Relaxed structures: Pnma CaSc2O4(001) on Fm-3m LaP(100)

2 cells of CaSc2O4(001) on 3 of LaP(100), with [010] along [001]; the film is strained by −3.6% and −3.7% in the plane and +2.3% along its normal. The learned potential PET-MAD placed the film on the substrate, for up to three pairs of terminations. DFT then relaxed up to 6 Å on each side of the interface, with the rest of the substrate held and the rest of the film rigid, and the same atoms of each slab alone.

The interface (16 Ca, 24 La, 64 O, 24 P and 32 Sc atoms), relaxed in r2SCAN+rVV10:
160
Lattice="4.2778 4.2778 0 -8.5556 4.2778 0 0 0 60.48" pbc="T T F"
P -0.001 0.009 7.766
La -2.137 2.151 7.817
La 2.141 2.151 7.817
P -4.279 4.287 7.766
P -0.001 4.287 7.766
La -2.137 6.429 7.817
P -2.145 2.144 10.728
P 2.133 2.144 10.728
P -2.145 6.421 10.728
La 0.003 0.008 10.76
La -4.275 4.286 10.76
La 0.003 4.286 10.76
P 0 0 13.74
La -2.139 2.139 13.74
La 2.139 2.139 13.74
P -4.278 4.278 13.74
P 0 4.278 13.74
La -2.139 6.417 13.74
La 0 0 16.765
P -2.139 2.139 16.765
P 2.139 2.139 16.765
La -4.278 4.278 16.765
La 0 4.278 16.765
P -2.139 6.417 16.765
P 0 0 19.79
La -2.139 2.139 19.79
La 2.139 2.139 19.79
P -4.278 4.278 19.79
P 0 4.278 19.79
La -2.139 6.417 19.79
La 0 0 22.815
P -2.139 2.139 22.815
P 2.139 2.139 22.815
La -4.278 4.278 22.815
La 0 4.278 22.815
P -2.139 6.417 22.815
La -2.173 2.158 25.827
P 0.004 4.263 25.821
P 4.261 4.277 25.807
La -6.423 6.407 25.831
La -2.144 6.417 25.794
P -4.311 4.305 25.889
P -2.206 6.479 28.636
P -2.003 1.945 28.698
La -4.301 8.477 28.692
La -0.144 4.426 28.802
La -4.191 4.209 29.134
P 2.026 2.231 29.396
O -2.428 3.636 31.053
O -0.096 5.566 31.093
O -5.208 4.298 31.546
Ca -0.801 2.053 31.691
O -3.162 6.479 31.709
Ca 1.407 4.11 31.856
Sc -5.058 6.241 32.115
Sc -1.768 5.128 32.183
Sc -3.868 2.928 32.268
Sc -7.073 4.034 32.319
O 3.639 4.099 32.352
O 1.41 1.875 32.568
O -2.51 1.607 33.281
O -0.42 3.767 33.267
O -3.143 4.332 33.727
O -1.017 6.527 33.7
O -5.049 6.289 34.241
O -7.183 4.104 34.336
Sc 1.449 1.91 34.681
Sc -1.83 3.054 34.678
Sc 3.585 4.051 34.672
Sc 0.287 5.197 34.684
Ca -4.971 4.063 35.208
Ca -2.85 6.182 35.181
O -0.473 1.687 35.445
O 1.664 3.838 35.42
O -3.303 2.373 35.919
O -1.158 4.518 35.92
O -6.523 5.601 36.642
O -4.385 7.739 36.642
O -3.7 4.908 37.11
O -1.561 7.047 37.11
Ca 0.364 2.993 37.332
Ca 2.503 5.132 37.332
Sc -3.894 2.963 37.845
Sc -1.755 5.102 37.845
Sc -7.188 4.128 37.893
Sc -5.049 6.266 37.893
O -1.833 3.049 38.237
O 0.306 5.188 38.237
O 0.037 1.169 38.866
O 2.176 3.308 38.866
O -5.801 4.881 39.337
O -3.662 7.02 39.337
O -3.933 3 39.968
O -1.794 5.139 39.968
Sc 1.422 1.921 40.311
Sc 3.561 4.06 40.311
Sc -1.872 3.087 40.359
Sc 0.267 5.225 40.359
Ca -3.99 5.198 40.872
Ca -1.852 7.337 40.872
O -2.066 1.142 41.093
O 0.072 3.281 41.093
O -7.797 4.728 41.56
O -5.658 6.867 41.56
O -2.451 3.659 42.324
O -0.312 5.798 42.324
O -5.275 4.35 42.792
O -3.136 6.489 42.792
Ca -0.783 1.99 43.014
Ca 1.356 4.129 43.014
Sc -7.219 4.154 43.525
Sc -5.08 6.293 43.525
Sc -3.925 2.991 43.574
Sc -1.786 5.13 43.574
O 1.413 1.931 43.918
O 3.552 4.07 43.918
O -2.595 1.673 44.546
O -0.456 3.812 44.546
O -3.172 4.377 45.02
O -1.033 6.516 45.02
O -7.18 4.119 45.646
O -5.041 6.258 45.646
Sc 1.453 1.893 46.039
Sc -1.841 3.059 45.992
Sc 3.592 4.032 46.039
Sc 0.298 5.198 45.992
Ca -4.983 4.063 46.553
Ca -2.844 6.202 46.553
O -0.492 1.7 46.773
O 1.647 3.839 46.773
O -3.314 2.391 47.243
O -1.175 4.53 47.243
O -6.516 5.594 47.969
O -4.378 7.732 47.969
O -3.675 4.89 48.429
O -1.536 7.029 48.429
Ca 0.404 2.952 48.708
Ca 2.543 5.091 48.708
Sc -3.9 2.976 49.193
Sc -7.191 4.128 49.221
Sc -1.761 5.115 49.193
Sc -5.052 6.267 49.221
O -1.825 3.041 49.547
O 0.314 5.179 49.547
O 0.073 1.145 50.237
O 2.212 3.284 50.237
O -5.652 4.73 50.54
O -3.514 6.869 50.54
O -3.79 2.87 51.523
O -1.651 5.008 51.523
Sc -1.61 2.827 51.558
Sc 0.529 4.966 51.558
Sc 1.549 1.804 51.833
Sc 3.688 3.943 51.833
Ca -3.901 5.118 51.969
Ca -1.762 7.257 51.969
O -1.975 1.051 52.323
O 0.164 3.19 52.323
O -7.466 4.404 52.758
O -5.327 6.543 52.758

The strained slab of Pnma CaSc2O4(001) alone (16 Ca, 64 O and 32 Sc atoms), relaxed in r2SCAN+rVV10:
112
Lattice="4.2778 4.2778 0 -8.5556 4.2778 0 0 0 35.84" pbc="T T F"
O -2.154 3.351 7.106
O -0.015 5.49 7.106
O -5.218 4.275 7.54
O -3.079 6.414 7.54
Ca -0.734 1.931 7.884
Ca 1.405 4.069 7.884
Sc -3.831 2.889 8.042
Sc -1.692 5.028 8.042
Sc -7.001 3.919 8.294
Sc -4.862 6.058 8.294
O 1.518 1.818 8.354
O 3.656 3.957 8.353
O -2.481 1.538 9.314
O -0.342 3.677 9.314
O -3.163 4.36 9.624
O -1.024 6.499 9.624
O -7.194 4.113 10.315
O -5.055 6.252 10.315
Sc -1.872 3.068 10.64
Sc 0.267 5.207 10.64
Sc 1.425 1.911 10.672
Sc 3.564 4.05 10.673
Ca -4.973 4.03 11.163
Ca -2.834 6.169 11.163
O -0.492 1.689 11.422
O 1.647 3.828 11.422
O -3.332 2.389 11.89
O -1.193 4.528 11.89
O -6.551 5.61 12.621
O -4.413 7.749 12.621
O -3.728 4.917 13.089
O -1.589 7.056 13.089
Ca 0.336 3.002 13.311
Ca 2.475 5.141 13.311
Sc -3.923 2.972 13.825
Sc -1.784 5.111 13.825
Sc -7.216 4.137 13.872
Sc -5.077 6.276 13.872
O -1.861 3.059 14.217
O 0.278 5.198 14.217
O 0.009 1.179 14.846
O 2.148 3.318 14.846
O -5.829 4.89 15.317
O -3.69 7.029 15.317
O -3.961 3.01 15.947
O -1.823 5.149 15.947
Sc 1.394 1.93 16.291
Sc -1.9 3.096 16.338
Sc 3.533 4.069 16.291
Sc 0.239 5.235 16.338
Ca -4.019 5.207 16.851
Ca -1.88 7.346 16.851
O -2.095 1.151 17.072
O 0.044 3.29 17.072
O -7.825 4.737 17.54
O -5.686 6.876 17.54
O -2.479 3.668 18.304
O -0.34 5.807 18.304
O -5.303 4.36 18.771
O -3.164 6.498 18.771
Ca -0.811 1.999 18.994
Ca 1.328 4.138 18.994
Sc -7.247 4.164 19.505
Sc -5.108 6.303 19.505
Sc -3.953 3.001 19.554
Sc -1.815 5.14 19.554
O 1.385 1.941 19.897
O 3.524 4.08 19.897
O -2.623 1.682 20.525
O -0.484 3.821 20.525
O -3.2 4.387 20.999
O -1.061 6.526 20.999
O -7.208 4.128 21.626
O -5.069 6.267 21.626
Sc 1.425 1.902 22.018
Sc -1.869 3.068 21.971
Sc 3.564 4.041 22.018
Sc 0.27 5.207 21.971
Ca -5.011 4.072 22.533
Ca -2.873 6.211 22.533
O -0.52 1.71 22.752
O 1.619 3.848 22.752
O -3.342 2.4 23.223
O -1.203 4.539 23.223
O -6.545 5.603 23.949
O -4.406 7.742 23.949
O -3.703 4.9 24.408
O -1.564 7.039 24.408
Ca 0.376 2.961 24.687
Ca 2.515 5.1 24.687
Sc -3.928 2.986 25.172
Sc -7.219 4.138 25.2
Sc -1.789 5.124 25.172
Sc -5.08 6.277 25.2
O -1.853 3.05 25.526
O 0.286 5.189 25.526
O 0.045 1.155 26.216
O 2.184 3.294 26.216
O -5.681 4.739 26.519
O -3.542 6.878 26.519
Sc -1.638 2.837 27.538
O -3.818 2.879 27.503
O -1.679 5.018 27.503
Sc 0.501 4.976 27.538
Sc 1.521 1.814 27.812
Sc 3.66 3.953 27.812
Ca -3.929 5.128 27.948
Ca -1.79 7.266 27.948
O -2.003 1.061 28.303
O 0.136 3.2 28.303
O -7.494 4.413 28.738
O -5.355 6.552 28.738
